Relaxed surfaces of Sr2In2O5 (Ima2)

Miller indices refer to the conventional cell with roughly a = 15.8 Å, b = 6.0 Å, c = 5.8 Å. A slab's termination, or an adsorbate's site, needn't be the most stable one. Unless it was free, the lattice is the bulk crystal's, which may come from another functional.

A (411) slab (32 In, 80 O and 32 Sr atoms), relaxed in r2SCAN with the first 56 atoms held:
144
Lattice="12.1967 0 0 -5.363 15.9603 0 0 0 26.9414" pbc="T T F"
Sr 9.127 3.375 11.841
Sr 6.445 11.355 11.841
O 5.086 6.188 11.924
O 2.404 14.168 11.924
In -0.9 6.706 12.019
Sr 7.711 7.108 11.985
In -3.581 14.686 12.019
Sr 5.029 15.089 11.985
In 7.288 0.278 12.082
In 5.947 4.268 12.082
In 4.606 8.258 12.082
In 3.265 12.248 12.082
Sr 4.07 1.504 12.257
O 6.759 2.31 12.296
Sr 1.389 9.485 12.257
O 4.078 10.29 12.296
In 0.25 2.067 12.385
Sr 2.654 5.238 12.401
In -2.432 10.047 12.385
Sr -0.027 13.218 12.401
O 0.365 0.028 12.894
O -2.317 8.008 12.894
O 1.966 2.937 13.02
O -0.715 10.917 13.02
O 7.673 5.025 13.332
O 3.008 7.678 13.333
O 4.992 13.006 13.332
O 0.327 15.658 13.333
O 0.39 6.126 13.471
O -2.292 14.107 13.471
O 10.865 2.812 13.574
O 8.184 10.792 13.574
O 4.681 3.8 13.705
O 2 11.78 13.705
O 8.778 0.235 13.783
O 6.097 8.215 13.783
Sr 4.937 6.236 14.726
Sr 2.255 14.216 14.726
O 3.577 1.07 14.809
O 0.896 9.05 14.809
In 9.788 1.588 14.904
Sr 6.202 1.99 14.871
In 7.107 9.568 14.904
Sr 3.52 9.97 14.871
In 3.097 3.139 14.968
In 1.757 7.129 14.968
In 0.416 11.12 14.968
In -0.925 15.11 14.968
Sr -0.12 4.366 15.142
Sr -2.801 12.346 15.142
O 2.569 5.171 15.181
O -0.112 13.152 15.181
Sr 1.146 0.12 15.287
In 8.256 4.928 15.27
Sr -1.536 8.1 15.287
In 5.575 12.909 15.27
O 8.371 0.693 8.189
O 2.419 12.332 8.18
O 1.701 2.711 8.263
O -1.538 6.086 8.287
O -0.857 10.633 8.346
O -3.932 14.1 8.361
O 3.322 5.866 8.507
Sr 1.035 0.512 8.892
Sr -0.332 4.087 8.922
O 7.937 7.439 8.924
Sr -1.498 8.397 8.905
O 6.716 11.212 8.937
In 0.689 11.721 8.998
Sr -2.762 12.076 9.009
O 9.418 3.355 9.236
In 2.927 3.938 9.247
In 8.961 5.467 9.234
Sr 2.999 14.455 9.172
In 9.983 1.284 9.284
Sr 6.986 2.306 9.345
In 7.453 9.363 9.343
In 6.535 13.411 9.297
Sr 5.452 6.509 9.446
Sr 3.864 10.712 9.362
O 5.62 15.321 9.391
In 1.945 6.959 9.684
In -1.023 15.157 9.74
O -0.735 13.196 9.918
O 5.933 0.265 10.223
O 7.145 4.845 10.226
O 3.393 8.303 10.204
O -0.438 2.026 10.422
O 1.393 5.071 10.376
O -3.017 9.957 10.413
O 4.745 12.779 10.418
O 4.437 3.446 10.569
O 0.239 7.877 10.607
O 2.748 0.054 10.686
O 1.766 11.331 10.767
O 6.226 8.807 10.863
O 8.942 0.945 11.043
O -4.403 13.136 11.048
O 9.819 5.643 11.185
O 10.005 5.824 15.734
O 7.375 13.726 15.656
O 8.384 2.904 15.768
O 5.672 10.868 15.763
O 1.386 2.536 15.994
O -1.283 10.509 15.961
O 0.76 15.921 16.267
O 11.056 1.068 16.412
O 3.444 7.898 16.366
O 3.989 13.713 16.423
O 6.65 5.628 16.538
O 4.37 3.136 16.647
O 8.28 9.24 16.553
O 2.034 11.068 16.722
O -2.212 14.608 16.742
O 0.518 6.622 16.792
In 2.666 12.73 17.633
Sr 3.417 1.132 17.696
O -0.648 3.905 17.66
Sr 2.22 4.688 17.727
In -1.313 5.913 17.75
Sr 0.803 9.069 17.66
In -4.079 13.891 17.706
In 0.358 2.07 17.769
In 5.729 4.121 17.79
In -2.173 10.113 17.813
O -3.184 11.959 17.783
Sr -0.646 12.938 17.817
In 4.648 7.429 17.931
O -1.715 8.057 17.896
O -4.445 15.954 17.92
In 7.105 0.297 18.027
Sr 6.692 10.856 18.047
Sr 8.02 7.257 18.073
Sr 5.279 15.227 18.051
Sr 9.139 2.999 18.249
O 6.644 2.409 18.416
O 6.348 13.135 18.485
O 1.474 14.086 18.48
O 4.398 5.532 18.571
O 9.171 5.346 18.72
O 6.024 8.604 18.682
O -0.458 10.747 18.749
O 8.903 0.619 18.772
O 2.012 2.632 18.836

A (312) slab (20 In, 50 O and 20 Sr atoms), relaxed in r2SCAN with the first 35 atoms held:
90
Lattice="8.9787 0 0 2.2015 13.2828 0 0 0 27.8694" pbc="T T F"
O 3.621 6.573 11.84
Sr 5.522 3.012 11.993
O 7.29 0.838 12.156
O 8.367 7.42 12.183
Sr 10.645 11.757 12.327
In 2.362 0.624 12.382
O 4.374 0.859 12.439
O 1.005 4.604 12.41
O 4.18 11.839 12.463
In 8.198 9.497 12.626
O 6.914 4.954 13.105
Sr 5.7 7.313 13.052
O 7.991 11.535 13.132
O 10.381 9.458 13.219
In 2.697 5.325 13.261
Sr 8.622 2.776 13.387
In 6.073 0.254 13.804
O 4.129 4.086 13.984
O 1.571 1.372 14.195
Sr 5.674 11.093 14.348
O 6.318 2.218 14.537
O 7.442 8.919 14.51
Sr 8.596 6.556 14.682
In 2.514 8.705 14.737
O 2.13 6.638 14.818
O 4.526 8.94 14.794
O 10.136 12.685 14.764
In 6.149 4.295 14.981
Sr 3.651 2.111 15.407
O 5.942 6.333 15.487
O 7.066 13.035 15.46
In 0.648 0.123 15.616
O 8.331 4.256 15.573
Sr 8.774 10.857 15.741
In 6.225 8.335 16.158
O 9.679 8.945 8.074
O 2.575 2.154 8.157
O 3.585 6.552 8.325
In 1.717 7.2 8.26
Sr 1.692 0.033 8.752
In 4.392 2.34 8.859
In 10.339 10.573 9.189
O 5.975 1.338 9.487
O 10.577 12.618 9.481
O 5.558 11.982 9.62
O 9.573 6.269 9.719
Sr 7.592 8.255 9.703
Sr 1.487 3.745 10.026
In 4.483 5.892 10.042
O 4.023 3.868 10.221
O 2.969 9.762 10.219
In 7.979 1.352 10.291
O 6.439 6.27 10.284
O 8.029 3.404 10.661
O 8.945 10.207 10.68
O 1.177 1.338 10.791
Sr 7.595 12.486 10.758
In 4.746 10.58 10.873
In 8.092 5.434 11.395
Sr 1.733 7.956 11.416
O 6.213 9.316 11.518
O 4.322 12.166 16.218
O 1.689 9.448 16.524
O 2.513 3.818 16.844
O 6.559 10.361 16.762
O 5.516 3.602 16.926
Sr 6.626 1.38 16.957
Sr 3.626 6.149 17.007
O 8.01 7.454 17.061
O 9.143 1.436 17.159
In 9.486 3.555 17.18
In 6.387 12.411 17.387
Sr 3.796 10.293 17.702
O 4.04 1.202 17.759
O 8.555 12.373 17.813
O 5.113 8.091 17.92
In 9.68 8.152 17.959
Sr 6.688 5.507 18.121
In 3.899 3.176 18.419
O 2.064 6.915 18.625
O 8.723 4.475 18.83
Sr 1.838 0.486 19.103
O 4.348 5.031 19.144
In 9.706 11.392 19.115
O 5.476 11.675 19.087
Sr 6.571 9.569 19.167
O 2.609 11.798 19.288
O 8.939 9.537 19.365
O 2.387 2.719 19.774
Sr 1.839 5.016 19.98

A (312) slab (20 In, 50 O and 20 Sr atoms), relaxed in r2SCAN with the first 35 atoms held:
90
Lattice="8.9787 0 0 2.2015 13.2828 0 0 0 27.8694" pbc="T T F"
O 3.621 6.573 11.84
Sr 5.522 3.012 11.993
O 7.29 0.838 12.156
O 8.367 7.42 12.183
Sr 10.645 11.757 12.327
In 2.362 0.624 12.382
O 4.374 0.859 12.439
O 1.005 4.604 12.41
O 4.18 11.839 12.463
In 8.198 9.497 12.626
O 6.914 4.954 13.105
Sr 5.7 7.313 13.052
O 7.991 11.535 13.132
O 10.381 9.458 13.219
In 2.697 5.325 13.261
Sr 8.622 2.776 13.387
In 6.073 0.254 13.804
O 4.129 4.086 13.984
O 1.571 1.372 14.195
Sr 5.674 11.093 14.348
O 6.318 2.218 14.537
O 7.442 8.919 14.51
Sr 8.596 6.556 14.682
In 2.514 8.705 14.737
O 2.13 6.638 14.818
O 4.526 8.94 14.794
O 10.136 12.685 14.764
In 6.149 4.295 14.981
Sr 3.651 2.111 15.407
O 5.942 6.333 15.487
O 7.066 13.035 15.46
In 0.648 0.123 15.616
O 8.331 4.256 15.573
Sr 8.774 10.857 15.741
In 6.225 8.335 16.158
O 2.564 2.142 8.155
In 1.579 7.077 8.154
O 9.636 8.917 8.162
O 3.532 6.754 8.446
Sr 1.677 0.019 8.749
In 4.373 2.327 8.867
In 10.302 10.582 9.189
O 10.541 12.639 9.443
O 5.961 1.345 9.496
O 5.563 11.993 9.615
O 9.535 6.207 9.744
Sr 7.566 8.262 9.709
Sr 1.475 3.738 10.039
In 4.466 5.904 10.035
O 4.016 3.873 10.208
In 7.97 1.346 10.288
O 6.425 6.267 10.293
O 2.918 9.894 10.308
O 8.019 3.387 10.68
O 8.91 10.237 10.687
O 1.17 1.324 10.792
Sr 7.596 12.489 10.756
In 4.755 10.595 10.876
Sr 1.746 7.97 11.342
In 8.089 5.436 11.384
O 6.199 9.317 11.534
O 4.325 12.173 16.228
O 1.691 9.451 16.53
O 6.559 10.36 16.769
O 5.522 3.598 16.933
O 2.517 3.816 16.856
Sr 6.632 1.373 16.951
Sr 3.625 6.15 16.996
O 8.007 7.457 17.072
O 9.146 1.436 17.162
In 9.486 3.554 17.173
In 6.388 12.41 17.385
Sr 3.799 10.292 17.7
O 4.041 1.201 17.761
O 8.556 12.372 17.816
O 5.113 8.089 17.921
In 9.684 8.154 17.959
Sr 6.695 5.511 18.118
In 3.913 3.173 18.419
O 2.065 6.911 18.621
O 8.731 4.47 18.832
Sr 1.842 0.484 19.103
O 4.355 5.032 19.139
In 9.711 11.39 19.113
O 5.48 11.677 19.088
Sr 6.576 9.568 19.166
O 2.613 11.799 19.289
O 8.944 9.537 19.371
O 2.416 2.715 19.789
Sr 1.845 5.014 19.973

A (811) slab (24 In, 60 O and 24 Sr atoms), relaxed in r2SCAN with the first 45 atoms held:
108
Lattice="8.4186 0 0 3.5604 18.6002 0 0 0 28.0376" pbc="T T F"
O 8.22 5.812 11.75
O 6.458 10.347 11.758
O 7.859 13.969 12.006
Sr 7.965 8.409 12.119
O 1.936 3.736 12.163
Sr 3.974 8.219 12.208
O 4.68 13.072 12.428
O 6.146 3.954 12.626
Sr 7.64 17.953 12.636
Sr 3.65 17.762 12.725
O 5.612 16.254 12.883
O 8.382 1.789 13.08
O 10.505 15.659 13.164
In 2.058 1.935 13.295
In 6.267 1.935 13.295
O 5.937 7.137 13.271
In 5.498 11.318 13.255
O 4.173 2.007 13.543
In 10.261 10.836 13.483
O 2.411 6.542 13.552
O 3.812 10.164 13.799
Sr 3.918 4.605 13.912
Sr 8.346 4.414 14.002
O 9.868 18.531 13.956
O 9.051 9.268 14.222
O 2.099 0.149 14.419
Sr 3.593 14.148 14.429
Sr 8.021 13.958 14.519
O 9.984 12.449 14.677
O 7.895 16.585 14.874
In 1.451 7.514 15.049
O 6.458 11.854 14.957
O 1.89 3.332 15.065
In 5.78 16.73 15.088
In 9.99 16.73 15.088
O 6.783 2.737 15.345
In 6.214 7.031 15.276
O 3.686 16.803 15.336
O 8.184 6.359 15.593
Sr 8.289 0.8 15.706
O 5.821 14.726 15.75
Sr 4.299 0.609 15.795
O 5.004 5.463 16.015
Sr 7.965 10.344 16.222
O 10.03 14.945 16.212
O 3.785 13.773 7.646
In 10.109 13.351 8.045
O 7.994 13.813 7.963
In 5.841 13.357 8.127
O 9.894 17.332 8.164
O 5.739 17.554 8.357
Sr 7.716 16.294 8.478
Sr 3.702 16.178 8.584
O 10.121 11.481 8.793
O 5.863 11.625 9.156
O 1.607 2.428 9.408
In 1.661 0.415 9.617
O 5.688 14.805 9.648
O 8.089 9.515 9.731
In 5.955 9.539 9.791
In 10.183 9.566 9.818
O 10.546 14.308 9.904
In 9.911 18.398 9.862
O 3.864 9.7 10.082
Sr 8.075 11.936 10.306
Sr 3.627 12.147 10.284
O 3.477 17.997 10.371
O 5.927 7.626 10.616
Sr 3.746 2.864 10.707
Sr 8.275 3.014 10.839
O 8.619 16.889 10.764
O 5.993 1.494 10.972
O 1.81 7.865 11.056
O 3.987 5.361 11.378
In 9.505 15.149 11.432
O 2.504 0.737 11.537
In 1.909 5.857 11.544
O 10.021 11.031 11.519
In 6.072 5.811 11.551
In 5.91 14.636 11.661
Sr 3.972 10.135 16.573
In 5.943 3.791 16.842
O 5.669 8.168 16.849
In 5.915 12.797 16.826
In 10.09 12.758 16.805
O 3.766 13.201 16.914
In 2.206 3.232 17.047
O 2.15 7.535 16.972
O 8.006 13.318 17.112
O 9.676 17.939 17.091
O 10.114 10.774 17.203
Sr 7.961 15.697 17.32
O 6.301 17.526 17.304
O 4.211 2.614 17.403
Sr 3.788 15.568 17.418
O 5.912 10.973 17.643
O 0.806 1.688 17.714
Sr 4.079 6.645 17.812
Sr 8.635 6.285 17.913
O 6.893 4.496 18.534
O 1.888 4.607 18.551
In 1.867 0.094 18.727
In 6.981 0 18.786
O 3.759 17.457 19.085
Sr 8.594 2.979 19.628
Sr 4.414 2.609 19.768
O 6.542 1.565 19.906
O 2.422 1.477 20.089

A (121) slab (16 In, 40 O and 16 Sr atoms), relaxed in r2SCAN with the first 29 atoms held:
72
Lattice="8.9787 0 0 -3.1347 11.787 0 0 0 27.2799" pbc="T T F"
Sr 1.381 0.595 11.472
O 4.558 11.519 11.619
O 2.064 5.377 11.766
In 6.281 5.55 12.129
Sr 2.254 10.395 12.231
In 0.857 3.746 12.346
Sr 5.354 9.014 12.533
In 4.568 2.344 12.783
O -0.361 2.128 13.007
O 2.556 2.412 13.015
O 3.037 7.821 13.031
Sr 0.383 7.028 13.292
O 5.358 4.19 13.444
O 6.849 7.167 13.367
O -2.232 11.055 13.512
O 5.679 0.863 13.606
In 7.862 0.273 13.673
Sr 3.278 5.436 14.125
O 0.892 9.506 14.103
O 0.612 4.572 14.273
O 3.962 10.217 14.42
In -0.8 10.39 14.783
Sr 7.286 3.449 14.884
In 2.754 8.587 15
Sr 1.408 2.068 15.186
In 6.465 7.184 15.436
O 8.069 0.875 15.685
O 1.537 6.968 15.661
O 4.453 7.252 15.668
O 1.364 4.154 8.003
In 1.197 2.187 8.424
O 3.227 1.839 8.451
O 6.403 0.174 8.986
O 0.218 0.56 9.177
In 4.535 0.688 9.411
Sr 0.289 5.429 9.614
In 4.765 10.699 9.685
Sr 3.426 3.957 9.843
In -0.469 9.313 10.302
O 1.043 2.924 10.448
O -2.419 9.601 10.374
O 3.635 9.074 10.486
Sr 7.472 2.031 10.669
O 5.01 2.33 10.745
O 0.699 7.72 10.663
O 0.398 11.121 10.712
O 4.755 5.984 10.796
In 3.021 7.191 11.064
O -1.055 4.65 11.373
Sr 5.333 0.048 15.922
O 2.845 0.178 16.036
O -1.709 8.983 16.063
O 7.479 5.628 16.227
O 2.865 4.29 16.278
In 0.7 5.184 16.354
Sr 5.157 10.262 16.692
O 5.911 2.311 16.878
O 0.079 3.279 16.863
O 2.7 9.477 16.922
In 4.208 3.278 17.574
Sr 0.441 8.488 17.587
Sr 3.262 6.53 17.662
In 7.873 1.778 17.755
In 2.212 0.124 18.184
O 0.126 0.16 18.201
O 0.862 5.923 18.362
O 2.855 2.052 18.537
O 4.746 4.975 18.598
Sr 7.096 4.993 18.603
O -0.251 10.199 18.843
Sr 1.194 3.597 19.233
O 7.928 3.002 19.42

A (010) slab (16 In, 40 O and 16 Sr atoms), relaxed in r2SCAN:
72
Lattice="5.837 0 0 0 15.8618 0 0 0 27.603" pbc="T T F"
O 1.227 0.213 8.075
O 1.227 7.718 8.075
O 5.215 3.965 8.676
Sr 0.126 9.653 8.748
Sr 0.126 14.14 8.748
O 2.64 10.121 8.808
O 2.64 13.671 8.808
In 3.326 3.965 9.258
In 2.777 8.017 9.333
In 2.777 15.775 9.333
Sr 0.159 1.836 9.416
Sr 0.159 6.095 9.416
In 3.154 11.896 9.586
O 5.286 11.896 9.713
O 2.619 2.201 9.858
O 2.619 5.73 9.858
O 4.64 8.135 10.232
O 4.64 15.657 10.232
O 1.663 8.193 11.135
O 1.663 15.599 11.135
O 2.283 11.896 11.531
In 0.188 11.896 11.657
O 5.531 2.132 11.904
O 5.531 5.799 11.904
In 5.722 8.011 12.196
In 5.722 15.782 12.196
Sr 2.829 1.67 12.277
Sr 2.829 6.261 12.277
Sr 2.881 9.75 12.579
O 5.452 10.19 12.614
O 5.452 13.602 12.614
Sr 2.881 14.043 12.579
In 0.111 3.965 12.65
O 2.184 3.965 13.03
O 4.171 0.101 13.638
O 4.171 7.83 13.638
O 1.252 0.101 13.965
O 1.252 7.83 13.965
O 5.102 3.965 14.573
In 3.03 3.965 14.953
Sr 5.8 9.75 15.024
O 2.534 10.19 14.989
O 2.534 13.602 14.989
Sr 5.8 14.043 15.024
Sr 5.748 1.67 15.326
Sr 5.748 6.261 15.326
In 2.803 8.011 15.407
In 2.803 15.782 15.407
O 2.612 2.132 15.699
O 2.612 5.799 15.699
In 3.107 11.896 15.946
O 5.201 11.896 16.072
O 4.582 8.193 16.468
O 4.582 15.599 16.468
O 1.721 8.135 17.371
O 1.721 15.657 17.371
O 5.538 2.201 17.745
O 5.538 5.73 17.745
O 2.367 11.896 17.89
In 0.235 11.896 18.017
Sr 3.078 1.836 18.187
Sr 3.078 6.095 18.187
In 0.408 3.965 18.345
In 5.695 8.017 18.27
In 5.695 15.775 18.27
O 5.558 10.121 18.795
O 5.558 13.671 18.795
O 2.297 3.965 18.927
Sr 3.044 9.653 18.855
Sr 3.044 14.14 18.855
O 4.145 0.213 19.528
O 4.145 7.718 19.528

A (411) slab (16 In, 40 O and 16 Sr atoms), relaxed in r2SCAN with the first 28 atoms held:
72
Lattice="8.4186 0 0 3.8849 11.5614 0 0 0 26.838" pbc="T T F"
Sr 8.127 9.726 11.738
O 4.173 6.792 11.82
In 1.775 1.283 11.916
Sr 4.136 9.573 11.882
In 6.267 6.997 11.979
In 10.476 6.997 11.979
Sr 8.289 4.338 12.153
O 8.382 7.143 12.192
In 6.539 0.895 12.281
Sr 4.299 4.184 12.298
O 8.508 0.355 12.791
O 6.261 2.799 12.916
O 2.099 5.297 13.23
O 6.099 8.874 13.228
O 2.735 2.321 13.367
O 9.213 11.195 13.471
O 6.308 5.648 13.602
O 10.992 8.396 13.679
Sr 4.08 6.666 14.623
O 8.544 3.732 14.706
Sr 8.508 6.513 14.767
In 10.031 9.784 14.801
In 2.22 3.936 14.864
In 6.429 3.936 14.864
Sr 4.242 1.277 15.039
O 4.335 4.082 15.078
Sr 8.67 1.124 15.183
In 6.377 9.396 15.167
O 2.195 0.585 8.111
O 5.792 6.233 8.054
O 6.424 2.572 8.219
Sr 8.32 1.222 8.734
O 8.324 9.787 8.841
In 5.903 4.391 8.881
O 3.91 10.088 8.898
Sr 4.395 1.271 8.951
In 6.155 10.368 9.087
Sr 7.856 7.137 9.152
Sr 4.095 7.366 9.255
In 10.304 10.057 9.262
In 2.102 4.086 9.547
O 10.171 6.043 9.703
O 4.041 3.591 9.796
O 6.087 8.563 10.228
O 6.325 0.332 10.286
O 0.933 2.697 10.513
O 6.732 5.336 10.576
O 10.495 8.717 10.765
O 6.703 11.478 10.863
O 6.137 11.365 15.539
O 8.353 8.857 15.576
O 6.445 2.079 15.8
O 2.013 5.798 16.124
O 11.028 10.826 16.209
O 5.253 8.105 16.322
O 6.708 5.091 16.574
O 2.351 2.602 16.663
O 4.536 0.505 17.481
In 2.399 0.627 17.603
In 6.546 1.017 17.614
Sr 4.561 3.737 17.607
Sr 8.402 3.674 17.647
In 6.168 6.727 17.699
O 8.679 0.966 17.754
In 10.674 6.809 17.88
Sr 4.115 9.841 17.896
Sr 8.444 9.478 18.137
O 4.238 6.076 18.249
O 8.144 7.005 18.192
O 10.656 8.629 18.61
O 6.287 10.39 18.567
O 6.466 2.789 18.667

A (013) slab (24 In, 60 O and 24 Sr atoms), relaxed in r2SCAN with the first 42 atoms held:
108
Lattice="12.4186 0 0 -2.2888 12.2058 0 0 0 26.4267" pbc="T T F"
O 10.147 1.553 11.316
Sr 7.567 6.231 11.313
O 3.12 8.049 11.316
Sr 10.465 9.723 11.313
Sr 5.622 3.435 11.405
Sr 0.436 12.15 11.405
O 7.144 1.522 11.827
O 2.597 11.007 11.827
O 10.645 4.327 12.117
O 0.485 7.048 12.117
O 0.227 0.144 12.221
In 8.836 2.973 12.211
O 4.965 5.854 12.221
In 1.482 9.076 12.211
In 11.03 6.306 12.324
O 5.852 10.603 12.359
In 4.24 11.941 12.558
O 1.834 3.631 12.795
Sr -0.406 2.542 13.165
O 7.565 4.36 13.169
Sr 2.491 6.033 13.165
O -0.115 10.069 13.169
Sr 4.881 8.461 13.258
Sr 7.779 11.952 13.258
O 7.042 7.318 13.68
O 9.3 10.039 13.68
O 2.672 0.638 13.97
O 4.931 3.359 13.97
O 9.41 2.164 14.074
In 5.927 5.387 14.063
O 2.383 8.661 14.074
In -1.426 11.49 14.063
In 3.056 2.617 14.176
O 10.297 6.914 14.211
In 8.685 8.252 14.411
O 3.991 12.148 14.648
O 12.011 0.671 15.021
Sr 6.936 2.344 15.018
O 4.33 6.38 15.021
Sr 1.75 11.059 15.018
Sr 9.327 4.771 15.111
Sr -0.195 8.263 15.111
Sr 6.002 7.381 8.017
Sr 9.046 11.049 8.017
O 8.256 6.175 8.105
O 10.647 9.057 8.105
O 6.404 2.318 8.375
O 1.678 11.587 8.375
O 10.699 1.03 8.547
O 3.735 7.603 8.547
In 7.298 4.296 8.556
In -0.101 10.344 8.556
In 4.73 1.228 8.722
O -0.803 5.82 8.849
In 10.074 7.099 8.799
O 5.406 10.973 9.125
O 5.775 5.297 9.431
O -1.366 11.656 9.431
Sr 8.431 1.051 9.528
Sr 3.297 9.828 9.528
Sr 10.893 3.661 9.608
Sr 1.186 6.928 9.608
O 8.393 3.716 10.166
O 0.67 9.375 10.166
In 11.803 0.677 10.349
O 0.418 2.525 10.308
O 2.66 5.227 10.308
In 4.286 6.583 10.349
O 6.229 8.006 10.283
O 8.474 10.711 10.283
O 3.787 2.01 10.391
In 6.574 10.004 10.509
In 2.161 3.36 10.75
O 9.772 7.349 10.913
O 11.447 3.634 15.522
O 1.314 6.388 15.522
O 4.897 9.123 15.705
O 7.13 11.814 15.705
O 6.897 5.041 15.863
O -0.907 10.601 15.863
In 10.29 1.631 15.96
O 2.335 3.215 16.036
In 3.069 7.894 15.96
In 5.264 11.091 16.068
In 0.721 4.555 16.197
O 8.458 8.44 16.552
O 8.76 2.894 16.869
O 1.546 9.165 16.869
Sr 1.277 1.124 17.048
Sr 4.196 4.64 17.048
Sr 6.064 7.288 17.001
Sr 9.149 11.006 17.001
O 5.729 2.638 17.26
O 1.239 12.192 17.26
In 9.803 7.324 17.646
In 5.329 0.731 17.721
O 11.344 1.343 17.715
In 7.376 4.153 17.739
O 3.547 6.912 17.715
In 0.054 10.294 17.739
O 9.318 5.418 17.774
O -0.832 8.152 17.774
O 4.558 11.677 17.884
O 0.447 4.782 18.221
Sr 10.83 3.548 18.398
Sr 1.285 7.011 18.398
O 6.088 5.404 18.574
O -1.414 11.329 18.574

A (123) slab (28 In, 70 O and 28 Sr atoms), relaxed in r2SCAN with the first 46 atoms held:
126
Lattice="8.9787 0 0 -0.9641 19.2 0 0 0 27.4277" pbc="T T F"
Sr 3.548 5.548 11.583
O 7.432 14.291 11.592
In 0.153 15.773 11.773
O 5.138 18.652 11.897
Sr 6.649 6.866 12.094
O 4.344 8.14 12.206
O 7.924 17.452 12.191
In 8.122 0.2 12.587
Sr 1.678 8.941 12.56
In 3.707 17.395 12.589
Sr 4.573 10.728 12.746
O 1.326 0.729 12.858
O 7.086 10.803 12.886
O 4.63 15.536 12.933
In 2.438 2.418 12.99
O 1.919 11.534 12.968
O 7.366 2.114 13.058
O 4.45 2.346 13.221
O 8.011 5.09 13.163
Sr -0.398 12.804 13.212
In 6.149 3.828 13.402
O 2.156 6.707 13.526
Sr 2.702 14.121 13.723
O 4.941 5.507 13.82
O 0.398 15.396 13.835
In 0.724 5.451 14.218
In 4.175 7.456 14.216
Sr 6.709 16.197 14.189
Sr 0.626 17.984 14.375
O 6.358 7.984 14.487
O 3.139 18.059 14.515
O 1.647 3.591 14.562
In 7.47 9.673 14.619
O 6.951 18.789 14.597
O 3.419 9.369 14.687
Sr 5.598 0.859 14.841
O 4.064 12.345 14.792
O 0.503 9.602 14.85
In 2.202 11.084 15.031
O 7.188 13.963 15.155
Sr 8.698 2.177 15.352
O 0.994 12.763 15.449
O 6.394 3.451 15.464
Sr 3.727 4.252 15.818
In 5.756 12.706 15.847
In 0.229 14.711 15.845
In 0.425 17.237 7.825
O 2.457 17.348 7.876
O -0.707 18.763 8.333
In 3.532 19.002 8.327
O 5.486 19.116 8.3
In 8.064 1.375 8.555
O 0.746 2.591 8.691
O 6.757 2.91 9.042
O 3.948 4.433 9
O 2.184 12.978 8.984
Sr 4.289 11.721 9.055
In 2.603 3.017 9.256
In 5.963 4.853 9.344
Sr -0.251 13.547 9.434
O 0.025 15.982 9.396
O 3.536 1.067 9.59
Sr 2.691 15.334 9.618
O 5.045 15.613 9.72
O 8.035 5.587 9.763
O 5.354 6.792 9.911
O 5.793 10.013 9.885
Sr 6.511 17.511 9.936
In 0.396 6.995 9.967
In 4.198 8.469 10.158
O 2.301 7.337 10.251
O 3.042 10.229 10.454
O 8.251 0.822 10.592
O -0.071 11.557 10.587
Sr 0.65 19.072 10.605
In 7.531 10.127 10.942
In 2.001 12.058 10.928
Sr 5.611 1.756 10.976
Sr 8.522 3.499 11.019
O 4.259 12.754 11.236
O 2.044 3.527 11.282
O 8.518 8.344 11.313
In 5.426 14.428 11.337
O 5.877 4.254 11.37
O 1.34 14.084 11.44
O 1.977 17.1 11.503
Sr 6.621 6.034 15.951
O 2.395 15.24 16.061
O 0.175 6.066 16.195
O 3.901 6.752 16.158
O 6.687 10.866 16.176
In 3.503 16.907 16.214
O -0.603 16.628 16.252
O 1.106 0.278 16.416
O 5.491 16.931 16.583
Sr 1.598 8.212 16.68
In 7.224 18.359 16.655
O 4.284 1.941 16.913
O 7.043 0.869 16.977
Sr 4.634 9.453 17.058
O 2.389 10.875 17.116
Sr -0.125 11.349 17.341
Sr 2.78 13.231 17.418
In 2.762 0.733 17.499
In 6.4 2.885 17.559
O 5.135 13.506 17.648
O 8.563 3.187 17.653
Sr 6.696 15.218 17.844
O 2.701 17.993 17.836
O 5.331 4.657 17.944
O 6.038 7.561 17.942
In 0.608 4.949 17.967
O 0.111 14.402 17.979
O -0.162 9.199 18.135
O 2.627 4.753 18.156
In 4.179 6.397 18.227
Sr 0.583 16.83 18.373
O 3.19 8.102 18.553
Sr 4.877 18.914 18.721
In 7.848 7.625 18.805
O 7.357 17.979 18.784
Sr 8.782 1.347 19.163
O 2.202 1.362 19.359
Sr 3.905 3.108 19.416
O 6.123 1.926 19.455
O 8.665 5.951 19.482
